Relaxed structures: Fm-3m NaI(100) on F-43m AlAs(100)

8 cells of NaI(100) on 10 of AlAs(100), with [010] along [02-1]; the film is strained by −0.7% and −0.7% in the plane and +0.5% along its normal. The learned potential PET-MAD placed the film on the substrate, for up to three pairs of terminations. DFT then relaxed up to 6 Å on each side of the interface, with the rest of the substrate held and the rest of the film rigid, and the same atoms of each slab alone.

The interface (70 Al, 70 As, 48 I and 48 Na atoms), relaxed in r2SCAN+rVV10:
236
Lattice="-4.0073 12.0219 0 -12.0219 -4.0073 0 0 0 50.4" pbc="T T F"
As -6.01 -0.279 6.91
As -10.018 0.286 6.912
As -2.003 0.286 6.912
As -10.017 3.728 6.91
As -2.002 3.728 6.91
As -14.025 4.293 6.912
As -6.011 4.293 6.912
As -14.024 7.735 6.91
As -6.01 7.735 6.91
As -10.018 8.3 6.912
Al -10.015 -2.001 7.088
Al -14.023 2.007 7.088
Al -6.008 2.007 7.088
Al -10.015 6.014 7.088
Al -6.008 10.021 7.088
Al -12.022 -0.003 8.382
Al -8.013 -0.002 8.382
Al -4.008 -0.003 8.382
Al -12.02 4.005 8.382
Al -8.015 4.005 8.382
Al -4.006 4.005 8.382
Al -12.022 8.012 8.382
Al -8.013 8.013 8.382
Al -4.008 8.012 8.382
Al -4.006 12.02 8.382
As -12.007 -2.007 9.832
As -8.03 -2.006 9.831
As -12.037 2.002 9.831
As -8 2 9.832
As -4.022 2.002 9.831
As -12.007 6.007 9.832
As -8.03 6.009 9.831
As -3.993 6.007 9.832
As -8 10.014 9.832
As -4.022 10.016 9.831
Al -10.018 -2.004 11.244
Al -6.011 -2.004 11.244
Al -10.018 2.004 11.244
Al -6.011 2.004 11.244
Al -2.004 2.004 11.244
Al -14.026 6.011 11.244
Al -10.018 6.011 11.244
Al -6.011 6.011 11.244
Al -2.004 6.011 11.244
Al -6.011 10.018 11.244
As -10.018 0 12.661
As -6.011 0 12.661
As -2.004 0 12.661
As -14.026 4.007 12.661
As -10.018 4.007 12.661
As -6.011 4.007 12.661
As -2.004 4.007 12.661
As -14.026 8.015 12.661
As -10.018 8.015 12.661
As -6.011 8.015 12.661
Al -12.022 0 14.078
Al -8.015 0 14.078
Al -4.007 0 14.078
Al 0 0 14.078
Al -12.022 4.007 14.078
Al -8.015 4.007 14.078
Al -4.007 4.007 14.078
Al -12.022 8.015 14.078
Al -8.015 8.015 14.078
Al -4.007 8.015 14.078
As -12.022 -2.004 15.495
As -8.015 -2.004 15.495
As -12.022 2.004 15.495
As -8.015 2.004 15.495
As -4.007 2.004 15.495
As -12.022 6.011 15.495
As -8.015 6.011 15.495
As -4.007 6.011 15.495
As -8.015 10.018 15.495
As -4.007 10.018 15.495
Al -10.018 -2.004 16.911
Al -6.011 -2.004 16.911
Al -10.018 2.004 16.911
Al -6.011 2.004 16.911
Al -2.004 2.004 16.911
Al -14.026 6.011 16.911
Al -10.018 6.011 16.911
Al -6.011 6.011 16.911
Al -2.004 6.011 16.911
Al -6.011 10.018 16.911
As -10.018 0 18.328
As -6.011 0 18.328
As -2.004 0 18.328
As -14.026 4.007 18.328
As -10.018 4.007 18.328
As -6.011 4.007 18.328
As -2.004 4.007 18.328
As -14.026 8.015 18.328
As -10.018 8.015 18.328
As -6.011 8.015 18.328
Al -12.006 -0.021 19.733
Al -4.008 0.03 19.734
Al -8.035 4.024 19.734
Al -12.021 8.014 19.715
Al -8.019 8.022 19.747
Al -4.005 7.982 19.731
Al -8.026 0.015 19.75
Al -12.008 3.983 19.751
Al -4.005 4.01 19.754
Al -4.007 12.015 19.75
As -12.008 -2.016 21.138
As -8.056 -2.021 21.102
As -11.952 1.962 21.135
As -8.082 2.034 21.13
As -11.976 6.022 21.093
As -8.044 6.025 21.133
As -4.015 2.01 21.237
As -3.985 6.011 21.238
As -4.008 9.963 21.184
As -8.036 10.068 21.195
Al -13.917 5.975 22.545
Al -10.009 -2.038 22.587
Al -6.136 -1.967 22.587
Al -13.857 1.947 22.625
Al -1.907 2.039 22.647
Al -6.167 2.061 22.608
Al -10.035 6.037 22.597
Al -6.11 5.98 22.617
Al -10.014 1.974 22.673
Al -6.018 10.006 22.667
Al -4.059 0.07 23.216
Al -3.961 7.927 23.257
As -6.236 0.04 24.017
As -13.785 3.996 24.004
As -14.283 7.941 23.995
As -9.793 8.073 24.037
As -9.721 -0.087 24.091
As -1.886 0.013 24.091
As -10.296 4.044 24.062
As -5.824 4.008 24.094
As -2.174 4.023 24.132
As -6.145 7.978 24.095
Al -11.958 -0.418 24.707
Al -8.062 4.388 24.679
Al -12.045 7.967 24.688
Na -15.295 6.768 26.685
Na -11.329 4.592 26.93
Na -8.936 8.883 26.899
I -12.075 -1.908 27.013
Na -3.208 0.781 26.961
I -8.109 5.654 27.1
Na -5.076 6.879 27.125
Na -9.025 -0.935 27.189
I -12.114 7.783 27.372
Na -13.379 1.017 27.625
I -10.175 1.864 27.561
I -4.159 3.772 27.634
I -6.102 9.893 27.559
I -6.077 -0.339 27.704
Na -6.999 2.575 27.662
I -14.24 3.941 27.707
I -9.167 -1.223 30.576
I -11.136 4.85 30.596
I -5.19 6.798 30.632
I -15.139 6.912 30.609
I -9.14 8.727 30.588
Na -12.16 -2.183 30.741
I -13.147 0.811 30.726
I -3.091 0.821 30.655
Na -10.168 1.822 30.693
I -7.167 2.791 30.741
Na -4.142 3.8 30.716
Na -8.15 5.783 30.75
Na -6.124 9.834 30.664
Na -6.086 -0.266 30.752
Na -14.194 3.882 30.751
Na -12.145 7.817 30.774
I -12.153 -2.2 33.892
Na -9.147 -1.198 33.892
I -6.142 -0.196 33.892
Na -13.154 0.805 33.892
Na -3.136 0.805 33.892
I -10.149 1.807 33.892
Na -7.144 2.809 33.892
I -14.156 3.811 33.892
I -4.138 3.811 33.892
Na -11.151 4.813 33.892
I -8.145 5.814 33.892
Na -15.158 6.816 33.892
Na -5.14 6.816 33.892
I -12.153 7.818 33.892
Na -9.147 8.82 33.892
I -6.142 9.822 33.892
Na -12.153 -2.2 37.1
I -9.147 -1.198 37.1
Na -6.142 -0.196 37.1
I -13.154 0.805 37.1
I -3.136 0.805 37.1
Na -10.149 1.807 37.1
I -7.144 2.809 37.1
Na -14.156 3.811 37.1
Na -4.138 3.811 37.1
I -11.151 4.813 37.1
Na -8.145 5.814 37.1
I -15.158 6.816 37.1
I -5.14 6.816 37.1
Na -12.153 7.818 37.1
I -9.147 8.82 37.1
Na -6.142 9.822 37.1
I -12.15 -2.196 40.265
Na -9.136 -1.191 40.332
I -6.139 -0.193 40.265
Na -13.144 0.813 40.332
Na -3.125 0.813 40.332
I -10.146 1.811 40.265
Na -7.133 2.816 40.332
I -14.154 3.815 40.265
I -4.135 3.815 40.265
Na -11.14 4.82 40.332
I -8.143 5.818 40.265
Na -15.147 6.824 40.332
Na -5.129 6.824 40.332
I -12.15 7.822 40.265
Na -9.136 8.827 40.332
I -6.139 9.826 40.265
Na -12.147 -2.195 43.372
Na -6.136 -0.191 43.372
Na -10.143 1.812 43.372
Na -14.151 3.816 43.372
Na -4.133 3.816 43.372
Na -8.14 5.819 43.372
Na -12.147 7.823 43.372
Na -6.136 9.827 43.372
I -9.143 -1.194 43.552
I -13.15 0.809 43.552
I -3.132 0.809 43.552
I -7.139 2.813 43.552
I -11.146 4.816 43.552
I -15.154 6.82 43.552
I -5.135 6.82 43.552
I -9.143 8.824 43.552

The strained slab of Fm-3m NaI(100) alone (48 I and 48 Na atoms), relaxed in r2SCAN+rVV10:
96
Lattice="-4.0073 12.0219 0 -12.0219 -4.0073 0 0 0 30.24" pbc="T T F"
I -12.154 -2.21 7.073
I -6.143 -0.202 7.074
I -10.15 1.8 7.067
I -14.156 3.802 7.079
I -4.137 3.804 7.065
I -8.145 5.807 7.073
I -12.153 7.811 7.064
I -6.142 9.814 7.067
Na -13.156 0.803 7.247
Na -7.144 2.793 7.245
Na -11.143 4.809 7.249
Na -15.153 6.809 7.242
Na -9.147 8.809 7.247
Na -9.151 -1.204 7.252
Na -3.137 0.796 7.252
Na -5.137 6.809 7.251
Na -12.153 -2.208 10.28
Na -6.143 -0.203 10.276
Na -10.15 1.798 10.274
Na -14.156 3.801 10.277
Na -4.138 3.803 10.276
Na -8.143 5.806 10.279
I -15.159 6.808 10.35
Na -12.154 7.811 10.276
I -9.149 8.814 10.349
Na -6.143 9.813 10.274
I -9.148 -1.204 10.352
I -13.156 0.799 10.352
I -3.139 0.798 10.353
I -7.145 2.802 10.35
I -11.151 4.806 10.351
I -5.141 6.81 10.352
I -12.156 -2.21 13.516
Na -9.15 -1.208 13.516
I -6.145 -0.206 13.516
Na -13.157 0.796 13.516
Na -3.139 0.795 13.516
I -10.152 1.797 13.516
Na -7.147 2.799 13.516
I -14.159 3.801 13.516
I -4.141 3.801 13.516
Na -11.154 4.803 13.516
I -8.148 5.805 13.516
Na -15.161 6.806 13.516
Na -5.143 6.806 13.516
I -12.156 7.808 13.516
Na -9.15 8.81 13.516
I -6.145 9.812 13.516
Na -12.156 -2.21 16.724
I -9.15 -1.208 16.724
Na -6.145 -0.206 16.724
I -13.157 0.796 16.724
I -3.139 0.795 16.724
Na -10.152 1.797 16.724
I -7.147 2.799 16.724
Na -14.159 3.801 16.724
Na -4.141 3.801 16.724
I -11.154 4.803 16.724
Na -8.148 5.805 16.724
I -15.161 6.806 16.724
I -5.143 6.806 16.724
Na -12.156 7.808 16.724
I -9.15 8.81 16.724
Na -6.145 9.812 16.724
I -12.153 -2.206 19.889
I -6.142 -0.202 19.889
I -10.149 1.801 19.889
I -14.157 3.805 19.889
I -4.138 3.805 19.889
I -8.146 5.809 19.889
I -12.153 7.812 19.889
I -6.142 9.816 19.889
Na -9.139 -1.201 19.956
Na -13.147 0.803 19.956
Na -3.128 0.803 19.956
Na -7.136 2.807 19.956
Na -11.143 4.81 19.956
Na -15.15 6.814 19.956
Na -5.132 6.814 19.956
Na -9.139 8.818 19.956
Na -12.15 -2.205 22.996
Na -6.139 -0.201 22.996
Na -10.146 1.802 22.996
Na -14.154 3.806 22.996
Na -4.136 3.806 22.996
Na -8.143 5.81 22.996
Na -12.15 7.813 22.996
Na -6.139 9.817 22.996
I -9.146 -1.204 23.176
I -13.153 0.799 23.176
I -3.135 0.799 23.176
I -7.142 2.803 23.176
I -11.149 4.807 23.176
I -15.157 6.81 23.176
I -5.138 6.81 23.176
I -9.146 8.814 23.176

The interface (70 Al, 70 As, 48 I and 48 Na atoms), relaxed in r2SCAN+rVV10:
236
Lattice="-4.0073 12.0219 0 -12.0219 -4.0073 0 0 0 53.76" pbc="T T F"
As -6.008 -0.023 7.106
As -10.015 3.984 7.106
As -2.001 3.984 7.106
As -14.023 7.992 7.106
As -6.008 7.992 7.106
Al -12.547 0.002 8.902
Al -7.49 -0.001 8.898
Al -4.533 0.002 8.902
Al -11.498 4.006 8.898
Al -8.54 4.009 8.902
Al -3.483 4.006 8.898
Al -15.505 8.014 8.898
Al -12.547 8.017 8.902
Al -7.49 8.014 8.898
Al -4.533 8.017 8.902
As -12.018 -2.002 10.214
As -8.015 -2.003 10.217
As -12.022 2.004 10.217
As -8.011 2.005 10.214
As -4.007 2.004 10.217
As -12.018 6.012 10.214
As -8.015 6.012 10.217
As -4.003 6.012 10.214
As -8.011 10.02 10.214
As -4.007 10.019 10.217
Al -10.018 -1.98 11.645
Al -14.026 2.028 11.645
Al -10.017 1.98 11.643
Al -6.011 2.027 11.645
Al -2.003 1.98 11.643
Al -14.024 5.987 11.643
Al -10.018 6.035 11.645
Al -6.01 5.987 11.643
Al -10.017 9.994 11.643
Al -6.011 10.042 11.645
As -10.018 0 13.055
As -6.011 0 13.055
As -2.004 0 13.055
As -14.026 4.007 13.055
As -10.018 4.007 13.055
As -6.011 4.007 13.055
As -2.004 4.007 13.055
As -14.026 8.015 13.055
As -10.018 8.015 13.055
As -6.011 8.015 13.055
Al -12.022 0 14.472
Al -8.015 0 14.472
Al -4.007 0 14.472
Al 0 0 14.472
Al -12.022 4.007 14.472
Al -8.015 4.007 14.472
Al -4.007 4.007 14.472
Al -12.022 8.015 14.472
Al -8.015 8.015 14.472
Al -4.007 8.015 14.472
As -12.022 -2.004 15.889
As -8.015 -2.004 15.889
As -12.022 2.004 15.889
As -8.015 2.004 15.889
As -4.007 2.004 15.889
As -12.022 6.011 15.889
As -8.015 6.011 15.889
As -4.007 6.011 15.889
As -8.015 10.018 15.889
As -4.007 10.018 15.889
Al -10.018 -2.004 17.305
Al -6.011 -2.004 17.305
Al -10.018 2.004 17.305
Al -6.011 2.004 17.305
Al -2.004 2.004 17.305
Al -14.026 6.011 17.305
Al -10.018 6.011 17.305
Al -6.011 6.011 17.305
Al -2.004 6.011 17.305
Al -6.011 10.018 17.305
As -10.018 0 18.722
As -6.011 0 18.722
As -2.004 0 18.722
As -14.026 4.007 18.722
As -10.018 4.007 18.722
As -6.011 4.007 18.722
As -2.004 4.007 18.722
As -14.026 8.015 18.722
As -10.018 8.015 18.722
As -6.011 8.015 18.722
Al -12.022 0 20.139
Al -8.015 0 20.139
Al -4.007 0 20.139
Al 0 0 20.139
Al -12.022 4.007 20.139
Al -8.015 4.007 20.139
Al -4.007 4.007 20.139
Al -12.022 8.015 20.139
Al -8.015 8.015 20.139
Al -4.007 8.015 20.139
As -8.012 -2.006 21.539
As -12.018 2.004 21.537
As -4.006 2.006 21.542
As -8.008 6.011 21.549
As -4.018 10.018 21.54
As -12.029 -2.007 21.559
As -8.01 2.004 21.551
As -12.024 6.012 21.57
As -4.013 6.008 21.578
As -8.015 10.025 21.562
Al -10.002 -2.035 22.952
Al -6.031 -1.988 22.967
Al -13.995 2.006 22.966
Al -10.028 2.001 22.955
Al -5.994 2.008 22.958
Al -2.026 2.016 22.971
Al -14.061 6.001 22.965
Al -9.993 6.021 22.975
Al -6.038 6.001 22.999
Al -5.997 10.032 22.974
As -10.011 -0.025 24.352
As -6.021 0.021 24.405
As -2.013 0.021 24.416
As -14.028 4.003 24.405
As -10 4.002 24.387
As -6.01 3.974 24.436
As -1.976 4.018 24.412
As -14.054 7.993 24.407
As -10.014 8.041 24.4
As -6.019 8.03 24.412
Al -12.035 -3.453 25.743
Al -11.975 -0.509 25.723
Al -4.024 -0.509 25.725
Al -8.049 0.494 25.714
Al -8.032 3.457 25.746
Al -3.987 4.542 25.713
Al -12.002 4.564 25.683
Al -12.026 7.463 25.684
Al -4.015 7.46 25.706
Al -8.019 8.558 25.73
As -11.884 -1.972 27.517
As -8.408 1.966 27.47
As -11.851 6.015 27.474
As -4.1 6.004 27.494
As -8.046 10.034 27.493
I -4.525 1.976 30.275
I -6.655 -2.042 30.504
Na -7.539 1.023 30.539
Na -1.518 2.906 30.546
Na -3.593 -1.067 30.594
I -0.56 -0.134 30.571
I -10.568 0.013 30.569
I -8.594 4.054 30.586
Na -5.546 4.968 30.596
I -6.579 7.941 30.562
Na -9.643 -3.011 30.678
I -2.493 5.957 30.683
Na -9.617 7.022 30.68
Na -11.539 2.994 30.76
I -12.631 5.976 30.795
Na -3.592 8.911 30.766
Na -4.562 1.965 33.679
I -9.602 -3.03 33.843
Na -6.604 -2.026 33.751
I -3.595 -1.037 33.781
Na -0.579 -0.057 33.786
Na -10.58 -0.028 33.78
I -7.562 0.985 33.766
I -1.568 2.942 33.781
Na -8.574 3.99 33.793
I -5.564 4.954 33.798
Na -2.558 5.949 33.844
I -9.589 6.997 33.845
Na -6.589 7.966 33.774
I -11.575 2.97 33.88
Na -12.596 5.983 33.907
I -3.587 8.96 33.881
Na -9.586 -3.044 37.027
I -6.58 -2.042 37.027
Na -3.575 -1.04 37.027
I -10.588 -0.038 37.027
I -0.569 -0.038 37.027
Na -7.582 0.964 37.027
I -4.577 1.966 37.027
Na -11.59 2.967 37.027
Na -1.571 2.967 37.027
I -8.584 3.969 37.027
Na -5.579 4.971 37.027
I -12.591 5.973 37.027
I -2.573 5.973 37.027
Na -9.586 6.975 37.027
I -6.58 7.977 37.027
Na -3.575 8.978 37.027
I -9.586 -3.044 40.235
Na -6.58 -2.042 40.235
I -3.575 -1.04 40.235
Na -10.588 -0.038 40.235
Na -0.569 -0.038 40.235
I -7.582 0.964 40.235
Na -4.577 1.966 40.235
I -11.59 2.967 40.235
I -1.571 2.967 40.235
Na -8.584 3.969 40.235
I -5.579 4.971 40.235
Na -12.591 5.973 40.235
Na -2.573 5.973 40.235
I -9.586 6.975 40.235
Na -6.58 7.977 40.235
I -3.575 8.978 40.235
I -6.578 -2.038 43.401
I -10.585 -0.034 43.401
I -0.567 -0.034 43.401
I -4.574 1.969 43.401
I -8.581 3.973 43.401
I -12.589 5.977 43.401
I -2.57 5.977 43.401
I -6.578 7.98 43.401
Na -9.575 -3.036 43.467
Na -3.564 -1.033 43.467
Na -7.572 0.971 43.467
Na -11.579 2.975 43.467
Na -1.56 2.975 43.467
Na -5.568 4.978 43.467
Na -9.575 6.982 43.467
Na -3.564 8.986 43.467
Na -6.575 -2.037 46.507
Na -10.582 -0.033 46.507
Na -0.564 -0.033 46.507
Na -4.571 1.971 46.507
Na -8.579 3.974 46.507
Na -12.586 5.978 46.507
Na -2.568 5.978 46.507
Na -6.575 7.982 46.507
I -9.581 -3.04 46.688
I -3.57 -1.036 46.688
I -7.578 0.968 46.688
I -11.585 2.971 46.688
I -1.567 2.971 46.688
I -5.574 4.975 46.688
I -9.581 6.979 46.688
I -3.57 8.982 46.688
